Relaxed structures from a DFT study of PH adsorbed on Pt(111)

They can include metastable forms and reference structures, such as a clean host or a free molecule. Learned potentials proposed many of the starting structures, and made any amorphous part.

A slab (HPPt76), relaxed in rev-vdW-DF2 with the first 38 atoms held:
78
Lattice="12.1874 0 0 -6.0937 10.5546 0 0 0 22.5" pbc="T T F"
Pt 0 0 6
Pt 4.811 0.555 6
Pt 9.622 1.111 6
Pt 2.245 1.667 6
Pt 7.056 2.222 6
Pt -0.321 2.777 6
Pt 4.49 3.333 6
Pt 9.301 3.889 6
Pt 1.924 4.444 6
Pt 6.735 5 6
Pt -0.641 5.555 6
Pt 4.169 6.111 6
Pt -3.207 6.666 6
Pt 1.604 7.222 6
Pt 6.414 7.777 6
Pt -0.962 8.333 6
Pt 3.849 8.888 6
Pt -3.528 9.444 6
Pt 1.283 9.999 6
Pt 3.207 0.37 8.283
Pt 8.018 0.926 8.283
Pt 0.641 1.481 8.283
Pt 5.452 2.037 8.283
Pt 10.263 2.592 8.283
Pt 2.886 3.148 8.283
Pt 7.697 3.703 8.283
Pt 0.321 4.259 8.283
Pt 5.132 4.814 8.283
Pt -2.245 5.37 8.283
Pt 2.566 5.925 8.283
Pt 7.377 6.481 8.283
Pt 0 7.036 8.283
Pt 4.811 7.592 8.283
Pt -2.566 8.147 8.283
Pt 2.245 8.703 8.283
Pt -5.132 9.258 8.283
Pt -0.321 9.814 8.283
Pt 4.49 10.369 8.283
Pt 1.606 0.189 10.54
Pt 6.414 0.74 10.533
Pt 3.845 1.856 10.538
Pt 8.67 2.408 10.539
Pt 6.094 3.519 10.533
Pt 8.35 5.181 10.54
Pt 5.772 6.29 10.529
Pt 3.204 7.4 10.54
Pt -4.16 7.959 10.53
Pt 0.642 8.507 10.539
Pt 5.454 9.076 10.531
Pt -1.922 9.623 10.533
Pt 2.891 10.186 10.535
Pt 11.24 1.317 10.571
Pt 1.278 2.974 10.588
Pt -1.263 4.073 10.586
Pt 3.508 4.625 10.572
Pt 0.959 5.724 10.587
Pt -1.587 6.829 10.572
Pt 4.823 0.572 12.834
Pt 9.591 1.079 12.836
Pt 2.281 1.636 12.831
Pt 7.065 2.219 12.829
Pt 4.555 3.324 12.839
Pt 9.267 3.888 12.829
Pt 6.75 5.012 12.835
Pt 4.227 6.139 12.839
Pt -3.247 6.703 12.841
Pt 1.627 7.27 12.829
Pt 6.425 7.779 12.827
Pt -0.972 8.397 12.84
Pt 3.857 8.887 12.832
Pt -3.525 9.451 12.84
Pt 1.277 10.012 12.83
Pt 6.102 10.504 12.835
Pt -0.379 2.622 12.959
Pt 2.105 4.469 12.955
Pt -0.739 5.703 12.956
P 0.328 4.269 14.278
H 0.326 4.266 15.706

A slab (HPPt76), relaxed in rev-vdW-DF2 with the first 38 atoms held:
78
Lattice="12.1874 0 0 -6.0937 10.5546 0 0 0 22.5" pbc="T T F"
Pt 0 0 6
Pt 4.811 0.555 6
Pt 9.622 1.111 6
Pt 2.245 1.667 6
Pt 7.056 2.222 6
Pt -0.321 2.777 6
Pt 4.49 3.333 6
Pt 9.301 3.889 6
Pt 1.924 4.444 6
Pt 6.735 5 6
Pt -0.641 5.555 6
Pt 4.169 6.111 6
Pt -3.207 6.666 6
Pt 1.604 7.222 6
Pt 6.414 7.777 6
Pt -0.962 8.333 6
Pt 3.849 8.888 6
Pt -3.528 9.444 6
Pt 1.283 9.999 6
Pt 3.207 0.37 8.283
Pt 8.018 0.926 8.283
Pt 0.641 1.481 8.283
Pt 5.452 2.037 8.283
Pt 10.263 2.592 8.283
Pt 2.886 3.148 8.283
Pt 7.697 3.703 8.283
Pt 0.321 4.259 8.283
Pt 5.132 4.814 8.283
Pt -2.245 5.37 8.283
Pt 2.566 5.925 8.283
Pt 7.377 6.481 8.283
Pt 0 7.036 8.283
Pt 4.811 7.592 8.283
Pt -2.566 8.147 8.283
Pt 2.245 8.703 8.283
Pt -5.132 9.258 8.283
Pt -0.321 9.814 8.283
Pt 4.49 10.369 8.283
Pt 1.608 0.188 10.537
Pt 11.222 1.295 10.535
Pt 1.283 2.961 10.542
Pt -1.289 4.072 10.534
Pt 0.967 5.734 10.534
Pt -1.603 6.85 10.535
Pt 3.215 7.395 10.534
Pt -4.167 7.962 10.542
Pt 0.649 8.516 10.535
Pt 5.455 9.069 10.535
Pt -1.916 9.634 10.535
Pt 2.889 10.18 10.541
Pt 6.426 0.751 10.567
Pt 3.858 1.863 10.566
Pt 8.648 2.403 10.566
Pt 6.097 3.517 10.592
Pt 3.537 4.612 10.567
Pt 8.327 5.183 10.565
Pt 5.783 6.283 10.566
Pt 0.004 0.011 12.834
Pt 4.802 0.515 12.832
Pt 9.671 1.092 12.844
Pt 2.211 1.651 12.843
Pt -0.317 2.779 12.838
Pt 9.355 3.901 12.83
Pt 1.882 4.466 12.846
Pt -0.637 5.572 12.835
Pt 4.145 6.155 12.834
Pt -3.161 6.706 12.839
Pt 1.606 7.214 12.839
Pt 6.415 7.837 12.841
Pt -0.939 8.333 12.832
Pt 3.858 8.894 12.838
Pt -3.523 9.457 12.833
Pt 1.302 9.95 12.843
Pt 7.146 2.114 12.944
Pt 4.363 3.322 12.944
Pt 6.797 5.14 12.943
P 6.106 3.527 14.308
H 6.11 3.523 15.737
